Relaxed structures from a DFT study of these cases:
- the reaction GaCl3(py)* + pyridine(g) → GaCl3(py)2* (py = pyridine) at a top Ga atom (originally bonded to 3 O) on bare β-Ga2O3(010)
- the reaction GaCl3(py)2* + 3 H* (on O) → Ga vacancy holding 3 H + GaCl3(py)2(g) (py = pyridine) at a top Ga atom (originally bonded to 3 O) on bare β-Ga2O3(010)
- the reaction Ga* + 3 HCl(g) + 2 pyridine(g) → Ga vacancy holding 3 H + GaCl3(py)2(g) (py = pyridine) at a top Ga atom (originally bonded to 3 O) on bare β-Ga2O3(010)
- the etch reaction 1/2 Ga2O3(s) + 3 HCl(g) + 2 pyridine(g) → GaCl3(py)2(g) + 1.5 H2O(g) (py = pyridine) of bulk Ga2O3 (C2/m)
- a top Ga atom (originally bonded to 3 O) carrying 3 Cl and 1 py (the surface has 3 H on its O atoms; py = pyridine) on bare β-Ga2O3(010)
- a top Ga atom (originally bonded to 3 O) carrying 3 Cl and 2 py (the surface has 3 H on its O atoms; py = pyridine) on bare β-Ga2O3(010)

They can include metastable forms and reference structures, such as a clean host or a free molecule. Learned potentials proposed many of the starting structures, and made any amorphous part.

A slab (C10Cl3Ga48H13N2O72), relaxed in r2SCAN+rVV10 with the first 40 atoms held:
148
Lattice="11.595 0 0 -2.9132 11.8541 0 0 0 27.5" pbc="T T F"
O 1.456 0.069 6.014
O 7.253 0.069 6.014
O 1.499 3.641 6.036
O 7.296 3.641 6.036
O 4.134 3.983 6
O 9.931 3.983 6
O -1.263 7.878 6
O 4.535 7.878 6
O 1.372 8.219 6.035
O 7.17 8.219 6.035
O 1.416 11.791 6.014
O 7.213 11.791 6.014
Ga 1.415 1.8 6.404
Ga 7.213 1.8 6.404
Ga -0.049 4.481 6.366
Ga 5.748 4.481 6.366
Ga 2.92 7.38 6.366
Ga 8.718 7.38 6.366
Ga 1.456 10.06 6.404
Ga 7.253 10.06 6.404
Ga 4.34 0.983 7.488
Ga 10.137 0.983 7.488
Ga 3.006 4.064 7.471
Ga 8.803 4.064 7.471
Ga -0.135 7.796 7.471
Ga 5.663 7.796 7.471
Ga -1.469 10.877 7.488
Ga 4.329 10.877 7.488
O 0.099 5.854 7.574
O 5.896 5.854 7.574
O 2.772 6.006 7.574
O 8.57 6.006 7.574
O 0.068 2.008 7.723
O 5.866 2.008 7.723
O 2.818 2.07 7.684
O 8.616 2.07 7.684
O 0.053 9.79 7.684
O 5.85 9.79 7.684
O 2.803 9.852 7.722
O 8.6 9.852 7.722
O 4.195 4.081 9.043
O 9.995 4.09 9.024
O -1.342 7.785 9.032
O 4.285 0.02 9.124
O 10.102 0.013 9.121
O 1.576 3.879 9.097
O 7.35 3.869 9.134
O 4.498 7.792 9.08
O 1.298 7.991 9.115
O -1.415 11.834 9.104
O 4.347 11.818 9.121
Ga 1.339 1.888 9.23
Ga 0.025 4.905 9.177
Ga 5.81 4.925 9.177
Ga 8.636 6.931 9.19
Ga 2.872 6.968 9.178
O 7.114 7.994 9.152
Ga 1.534 9.973 9.187
Ga 7.141 1.871 9.282
Ga 7.322 9.969 9.284
Ga 2.994 4.046 10.515
Ga 8.826 3.985 10.499
Ga -0.168 7.792 10.487
O 2.777 2.079 10.647
O 8.618 2.065 10.6
Ga 5.686 7.871 10.601
O 0.059 9.777 10.641
O 5.866 9.785 10.649
Ga 4.309 1.028 10.668
Ga 10.129 1.002 10.672
O 0.138 1.888 10.701
O 0.074 5.926 10.677
O 8.612 5.905 10.696
O 2.874 5.966 10.686
O 5.871 5.959 10.68
O 2.714 9.954 10.72
Ga 4.336 10.806 10.661
Ga -1.495 10.88 10.66
O 5.941 1.835 10.783
O 8.515 9.997 10.792
O 1.543 3.955 12.039
O 4.261 3.989 12
O 10.052 4.009 12.015
O -1.334 7.838 12.044
O 7.265 3.769 12.145
O 1.468 7.989 12.128
Ga 1.381 9.952 12.066
O 1.603 0.044 12.192
Ga 5.806 4.9 12.182
O 4.501 7.902 12.201
O 7.22 8.004 12.235
O 4.456 11.813 12.247
O 10.007 0.028 12.314
Ga 1.276 1.971 12.278
Ga 0.005 4.969 12.296
Ga 2.962 6.884 12.298
Ga 8.707 6.876 12.283
O 1.383 11.835 12.255
Ga 6.903 1.839 12.491
Ga 7.621 9.964 12.545
H 5.394 11.686 12.519
Ga 8.752 3.986 13.324
Ga 2.958 4.15 13.345
Ga 0.002 7.761 13.351
O 0.077 2.188 13.646
Ga 5.749 7.883 13.578
Ga 4.112 1.12 13.745
Ga 10.172 1.264 13.721
O 2.77 2.381 13.683
O 6.027 5.954 13.694
O 0.31 9.59 13.661
Ga -1.129 10.808 13.701
O 8.578 2.21 13.755
O 8.549 5.74 13.752
O 3.004 5.867 13.794
O 0.009 6.024 13.78
O 8.971 9.893 13.78
O 5.715 1.861 13.885
H 7.012 5.835 13.911
O 6.263 9.648 13.973
O 2.708 0.158 14.834
H 3.444 9.578 14.863
H 2.137 0.939 14.962
H 7.862 7.39 15.211
C 3.336 10.457 15.485
H -1.496 6.451 15.567
Cl 10.409 0.255 15.717
Cl 5.11 7.791 15.828
C 8.577 7.932 15.811
H 1.236 10.235 15.751
N 4.461 11.112 15.791
Ga 6.276 9.96 15.861
C -1.754 7.399 16.021
C 2.106 10.825 15.994
N 8.179 9.089 16.332
C 7.283 0.375 16.524
H 8.212 0.878 16.745
C 4.935 0.106 16.793
C -0.852 8.122 16.788
C 6.082 0.845 17.021
H 0.15 7.746 16.962
C 9.034 9.762 17.114
H 3.982 0.412 17.206
C -1.27 9.324 17.348
H 6.065 1.757 17.602
H 8.657 10.668 17.567
H -0.614 9.913 17.976
Cl 6.027 10.154 18.114

A slab (C10Cl3Ga48H13N2O72), relaxed in r2SCAN+rVV10 with the first 40 atoms held:
148
Lattice="11.595 0 0 -2.9132 11.8541 0 0 0 27.5" pbc="T T F"
O 1.456 0.069 6.014
O 7.253 0.069 6.014
O 1.499 3.641 6.036
O 7.296 3.641 6.036
O 4.134 3.983 6
O 9.931 3.983 6
O -1.263 7.878 6
O 4.535 7.878 6
O 1.372 8.219 6.035
O 7.17 8.219 6.035
O 1.416 11.791 6.014
O 7.213 11.791 6.014
Ga 1.415 1.8 6.404
Ga 7.213 1.8 6.404
Ga -0.049 4.481 6.366
Ga 5.748 4.481 6.366
Ga 2.92 7.38 6.366
Ga 8.718 7.38 6.366
Ga 1.456 10.06 6.404
Ga 7.253 10.06 6.404
Ga 4.34 0.983 7.488
Ga 10.137 0.983 7.488
Ga 3.006 4.064 7.471
Ga 8.803 4.064 7.471
Ga -0.135 7.796 7.471
Ga 5.663 7.796 7.471
Ga -1.469 10.877 7.488
Ga 4.329 10.877 7.488
O 0.099 5.854 7.574
O 5.896 5.854 7.574
O 2.772 6.006 7.574
O 8.57 6.006 7.574
O 0.068 2.008 7.723
O 5.866 2.008 7.723
O 2.818 2.07 7.684
O 8.616 2.07 7.684
O 0.053 9.79 7.684
O 5.85 9.79 7.684
O 2.803 9.852 7.722
O 8.6 9.852 7.722
O 4.195 4.081 9.043
O 9.995 4.09 9.024
O -1.342 7.785 9.032
O 4.285 0.02 9.124
O 10.102 0.013 9.121
O 1.576 3.879 9.097
O 7.35 3.869 9.134
O 4.498 7.792 9.079
O 1.297 7.991 9.115
O -1.415 11.834 9.104
O 4.347 11.818 9.121
Ga 1.339 1.888 9.23
Ga 0.025 4.905 9.177
Ga 5.809 4.925 9.177
Ga 8.635 6.931 9.19
Ga 2.872 6.968 9.178
O 7.114 7.994 9.152
Ga 1.534 9.973 9.187
Ga 7.14 1.871 9.282
Ga 7.321 9.969 9.284
Ga 2.994 4.046 10.514
Ga 8.826 3.985 10.499
Ga -0.168 7.792 10.487
O 2.777 2.079 10.647
O 8.618 2.065 10.601
Ga 5.686 7.871 10.601
O 0.058 9.777 10.641
O 5.866 9.785 10.648
Ga 4.309 1.028 10.668
Ga 10.129 1.002 10.673
O 0.138 1.888 10.701
O 0.073 5.926 10.677
O 8.612 5.905 10.697
O 2.874 5.966 10.686
O 5.871 5.959 10.68
O 2.714 9.954 10.72
Ga 4.336 10.806 10.661
Ga -1.495 10.88 10.66
O 5.941 1.835 10.782
O 8.514 9.997 10.792
O 1.543 3.954 12.039
O 4.261 3.989 12
O 10.052 4.009 12.015
O -1.334 7.838 12.044
O 7.265 3.769 12.145
O 1.468 7.989 12.128
Ga 1.381 9.952 12.066
O 1.603 0.044 12.192
Ga 5.805 4.9 12.182
O 4.5 7.901 12.2
O 7.22 8.005 12.235
O 4.455 11.813 12.247
O 10.007 0.028 12.314
Ga 1.276 1.971 12.278
Ga 0.004 4.969 12.297
Ga 2.962 6.884 12.298
Ga 8.707 6.876 12.283
O 1.383 11.835 12.255
Ga 6.903 1.839 12.491
Ga 7.62 9.964 12.546
H 5.392 11.684 12.52
Ga 8.752 3.987 13.324
Ga 2.958 4.149 13.344
Ga 0.002 7.761 13.351
O 0.077 2.187 13.647
Ga 5.748 7.883 13.577
Ga 4.111 1.12 13.745
Ga 10.171 1.264 13.721
O 2.77 2.381 13.683
O 6.026 5.954 13.694
O 0.31 9.589 13.662
Ga -1.129 10.807 13.701
O 8.577 2.211 13.755
O 8.549 5.741 13.753
O 3.003 5.867 13.794
O 0.008 6.025 13.78
O 8.97 9.894 13.781
O 5.714 1.861 13.885
H 7.012 5.835 13.911
O 6.261 9.649 13.972
O 2.708 0.158 14.834
H 3.433 9.569 14.874
H 2.138 0.938 14.963
H 7.865 7.401 15.199
C 3.326 10.452 15.491
H -1.496 6.462 15.566
Cl 10.404 0.255 15.718
Cl 5.107 7.791 15.824
C 8.574 7.939 15.808
H 1.229 10.224 15.773
N 4.451 11.113 15.784
Ga 6.268 9.962 15.859
C -1.758 7.407 16.025
C 2.098 10.819 16.006
N 8.17 9.092 16.336
C 7.274 0.381 16.509
H 8.202 0.889 16.719
C 4.929 0.104 16.798
C -0.863 8.126 16.804
C 6.074 0.849 17.012
H 0.138 7.75 16.983
C 9.018 9.761 17.129
H 3.977 0.409 17.217
C -1.286 9.324 17.368
H 6.059 1.765 17.587
H 8.636 10.663 17.584
H -0.636 9.909 18.006
Cl 6.01 10.157 18.111

A slab (C10Cl3Ga48H13N2O72), relaxed in r2SCAN+rVV10 with the first 40 atoms held:
148
Lattice="11.595 0 0 -2.9132 11.8541 0 0 0 27.5" pbc="T T F"
O 1.456 0.069 6.014
O 7.253 0.069 6.014
O 1.499 3.641 6.036
O 7.296 3.641 6.036
O 4.134 3.983 6
O 9.931 3.983 6
O -1.263 7.878 6
O 4.535 7.878 6
O 1.372 8.219 6.035
O 7.17 8.219 6.035
O 1.416 11.791 6.014
O 7.213 11.791 6.014
Ga 1.415 1.8 6.404
Ga 7.213 1.8 6.404
Ga -0.049 4.481 6.366
Ga 5.748 4.481 6.366
Ga 2.92 7.38 6.366
Ga 8.718 7.38 6.366
Ga 1.456 10.06 6.404
Ga 7.253 10.06 6.404
Ga 4.34 0.983 7.488
Ga 10.137 0.983 7.488
Ga 3.006 4.064 7.471
Ga 8.803 4.064 7.471
Ga -0.135 7.796 7.471
Ga 5.663 7.796 7.471
Ga -1.469 10.877 7.488
Ga 4.329 10.877 7.488
O 0.099 5.854 7.574
O 5.896 5.854 7.574
O 2.772 6.006 7.574
O 8.57 6.006 7.574
O 0.068 2.008 7.723
O 5.866 2.008 7.723
O 2.818 2.07 7.684
O 8.616 2.07 7.684
O 0.053 9.79 7.684
O 5.85 9.79 7.684
O 2.803 9.852 7.722
O 8.6 9.852 7.722
O 4.194 4.081 9.043
O 9.995 4.09 9.024
O -1.342 7.785 9.033
O 4.285 0.02 9.124
O 10.102 0.012 9.121
O 1.576 3.88 9.097
O 7.35 3.869 9.134
O 4.499 7.792 9.08
O 1.298 7.991 9.115
O -1.415 11.834 9.104
O 4.347 11.818 9.122
Ga 1.338 1.888 9.23
Ga 0.025 4.905 9.177
Ga 5.809 4.925 9.177
Ga 8.636 6.931 9.19
Ga 2.872 6.968 9.178
O 7.114 7.994 9.152
Ga 1.534 9.973 9.187
Ga 7.14 1.871 9.283
Ga 7.321 9.969 9.285
Ga 2.994 4.046 10.514
Ga 8.826 3.984 10.5
Ga -0.167 7.792 10.488
O 2.777 2.079 10.646
O 8.618 2.065 10.6
Ga 5.687 7.871 10.602
O 0.058 9.778 10.641
O 5.866 9.785 10.649
Ga 4.308 1.028 10.668
Ga 10.129 1.002 10.673
O 0.138 1.888 10.701
O 0.073 5.926 10.677
O 8.612 5.905 10.696
O 2.874 5.966 10.686
O 5.871 5.959 10.679
O 2.714 9.954 10.72
Ga 4.336 10.806 10.661
Ga -1.495 10.88 10.659
O 5.941 1.834 10.783
O 8.514 9.997 10.792
O 1.542 3.954 12.039
O 4.261 3.988 12
O 10.052 4.008 12.015
O -1.334 7.838 12.044
O 7.266 3.768 12.144
O 1.467 7.989 12.128
Ga 1.381 9.953 12.066
O 1.603 0.045 12.191
Ga 5.806 4.899 12.181
O 4.501 7.902 12.202
O 7.22 8.004 12.235
O 4.454 11.812 12.247
O 10.007 0.027 12.314
Ga 1.275 1.972 12.278
Ga 0.004 4.97 12.296
Ga 2.962 6.885 12.298
Ga 8.706 6.875 12.283
O 1.382 11.836 12.255
Ga 6.903 1.838 12.492
Ga 7.619 9.964 12.546
H 5.39 11.682 12.523
Ga 8.752 3.986 13.324
Ga 2.958 4.15 13.344
Ga 0.001 7.761 13.352
O 0.076 2.187 13.647
Ga 5.75 7.882 13.579
Ga 4.11 1.121 13.744
Ga 10.171 1.263 13.722
O 2.769 2.382 13.683
O 6.026 5.952 13.692
O 0.309 9.59 13.661
Ga -1.129 10.809 13.7
O 8.577 2.21 13.753
O 8.549 5.74 13.752
O 3.004 5.868 13.794
O 0.01 6.025 13.78
O 8.97 9.895 13.78
O 5.714 1.861 13.886
H 7.011 5.832 13.911
O 6.261 9.648 13.973
O 2.706 0.16 14.833
H 3.433 9.565 14.876
H 2.136 0.94 14.962
H 7.875 7.398 15.201
C 3.326 10.446 15.496
H -1.486 6.459 15.565
Cl 10.403 0.255 15.718
Cl 5.128 7.782 15.829
C 8.586 7.938 15.806
H 1.222 10.239 15.755
N 4.454 11.1 15.799
Ga 6.276 9.957 15.863
C -1.746 7.405 16.021
C 2.097 10.822 16.001
N 8.183 9.092 16.332
C 7.279 0.364 16.53
H 8.209 0.865 16.75
C 4.93 0.103 16.799
C -0.849 8.126 16.796
C 6.079 0.838 17.028
H 0.152 7.75 16.975
C 9.034 9.763 17.12
H 3.977 0.413 17.211
C -1.271 9.326 17.358
H 6.066 1.75 17.609
H 8.653 10.666 17.574
H -0.619 9.913 17.992
Cl 6.03 10.148 18.116

A slab (C10Cl3Ga48H13N2O72), relaxed in r2SCAN+rVV10 with the first 40 atoms held:
148
Lattice="11.595 0 0 -2.9132 11.8541 0 0 0 27.5" pbc="T T F"
O 1.456 0.069 6.014
O 7.253 0.069 6.014
O 1.499 3.641 6.036
O 7.296 3.641 6.036
O 4.134 3.983 6
O 9.931 3.983 6
O -1.263 7.878 6
O 4.535 7.878 6
O 1.372 8.219 6.035
O 7.17 8.219 6.035
O 1.416 11.791 6.014
O 7.213 11.791 6.014
Ga 1.415 1.8 6.404
Ga 7.213 1.8 6.404
Ga -0.049 4.481 6.366
Ga 5.748 4.481 6.366
Ga 2.92 7.38 6.366
Ga 8.718 7.38 6.366
Ga 1.456 10.06 6.404
Ga 7.253 10.06 6.404
Ga 4.34 0.983 7.488
Ga 10.137 0.983 7.488
Ga 3.006 4.064 7.471
Ga 8.803 4.064 7.471
Ga -0.135 7.796 7.471
Ga 5.663 7.796 7.471
Ga -1.469 10.877 7.488
Ga 4.329 10.877 7.488
O 0.099 5.854 7.574
O 5.896 5.854 7.574
O 2.772 6.006 7.574
O 8.57 6.006 7.574
O 0.068 2.008 7.723
O 5.866 2.008 7.723
O 2.818 2.07 7.684
O 8.616 2.07 7.684
O 0.053 9.79 7.684
O 5.85 9.79 7.684
O 2.803 9.852 7.722
O 8.6 9.852 7.722
O 4.203 4.075 9.036
O 9.994 4.067 9.023
O -1.329 7.784 9.036
O 4.298 0.022 9.122
O 10.089 0.027 9.131
O 1.58 3.875 9.085
O 7.35 3.862 9.141
O 4.502 7.794 9.077
O 1.3 7.988 9.104
O -1.418 11.825 9.117
O 4.347 11.822 9.121
Ga 1.343 1.879 9.237
Ga 0.027 4.893 9.171
Ga 5.808 4.931 9.177
Ga 8.645 6.946 9.187
Ga 2.874 6.969 9.175
O 7.123 8.005 9.154
Ga 1.524 9.973 9.189
Ga 7.129 1.869 9.25
Ga 7.333 9.98 9.294
Ga 2.997 4.035 10.507
Ga 8.82 4.006 10.488
Ga -0.142 7.78 10.493
O 2.787 2.078 10.622
Ga 5.691 7.883 10.597
O 0.061 9.786 10.637
O 5.864 9.787 10.634
Ga 4.328 10.785 10.648
Ga 4.302 1.023 10.674
Ga 10.14 0.999 10.694
O 0.143 1.886 10.711
O 8.578 2.049 10.674
O 0.067 5.904 10.67
O 8.598 5.913 10.687
O 2.901 5.958 10.675
O 5.88 5.975 10.671
O 2.711 9.94 10.72
Ga -1.479 10.904 10.708
O 5.938 1.844 10.761
O 8.517 10.029 10.81
O 1.558 3.957 12.011
O 4.283 3.982 11.992
O 10.023 4.023 11.992
O -1.328 7.823 12.03
O 1.456 7.951 12.062
Ga 1.37 9.946 12.071
O 1.617 0.059 12.246
O 7.254 3.789 12.156
Ga 5.797 4.931 12.175
O 4.515 7.908 12.212
O 7.242 8.018 12.244
O 1.43 11.844 12.246
O 4.47 11.794 12.243
O 10.014 0.037 12.341
Ga 7.062 1.845 12.303
Ga 1.278 1.968 12.322
Ga 0.007 4.935 12.29
Ga 2.968 6.886 12.283
Ga 8.718 6.876 12.279
H 5.409 11.647 12.512
Ga 7.691 9.974 12.586
Ga 8.76 3.998 13.323
Ga 2.961 4.15 13.324
Ga 0.012 7.735 13.335
O -0.013 2.335 13.58
O 2.788 2.38 13.616
Ga 5.781 7.898 13.578
O 0.346 9.533 13.643
Ga 10.178 1.284 13.735
O 6.037 5.962 13.694
Ga 3.948 0.98 13.811
O 5.711 1.761 13.814
O 8.536 2.209 13.75
O 8.551 5.745 13.758
O 3.024 5.867 13.779
O 0.01 5.998 13.765
O 9.047 9.906 13.795
Ga -1.06 10.86 13.846
H 7.026 5.843 13.904
O 6.312 9.657 13.993
H 6.215 1.687 14.635
O 2.878 0.034 14.912
H 3.54 9.518 14.911
H 7.916 7.358 15.274
H -1.441 6.407 15.614
C 3.416 10.382 15.55
Cl 10.435 0.29 15.716
C 8.653 7.912 15.834
H 1.307 10.154 15.772
Cl 5.229 7.772 15.862
Ga 6.379 9.94 15.887
N 4.531 11.051 15.868
C -1.681 7.372 16.039
C 2.176 10.729 16.048
N 8.283 9.098 16.316
C 7.337 0.298 16.625
C 4.979 0.008 16.846
C -0.753 8.113 16.757
H 8.261 0.798 16.873
H 0.248 7.73 16.924
C 9.167 9.794 17.045
C 6.12 0.753 17.106
H 4.009 0.311 17.218
C -1.14 9.346 17.27
H 8.819 10.729 17.457
H 6.087 1.651 17.709
H -0.461 9.956 17.851
Cl 6.181 10.146 18.146

A molecule (C10Cl3GaH10N2), relaxed in r2SCAN+rVV10:
26
C10Cl3GaH10N2
Ga 0.062 -0.014 -0.024
Cl 0.404 -1.544 -1.568
Cl -1.986 0.342 0.704
Cl 1.721 1.168 0.806
N -0.221 1.566 -1.513
C -0.014 1.421 -2.824
C -0.164 2.472 -3.716
C -0.54 3.714 -3.231
C -0.752 3.863 -1.867
C -0.582 2.766 -1.042
H 0.276 0.429 -3.146
H 0.013 2.308 -4.77
H -0.665 4.554 -3.902
H -1.046 4.813 -1.441
H -0.736 2.829 0.027
N 0.294 -1.583 1.483
C 1.277 -1.633 2.385
C 1.391 -2.673 3.294
C 0.454 -3.694 3.266
C -0.566 -3.64 2.326
C -0.611 -2.569 1.453
H 1.978 -0.809 2.36
H 2.204 -2.673 4.007
H 0.516 -4.52 3.965
H -1.32 -4.413 2.265
H -1.386 -2.479 0.703
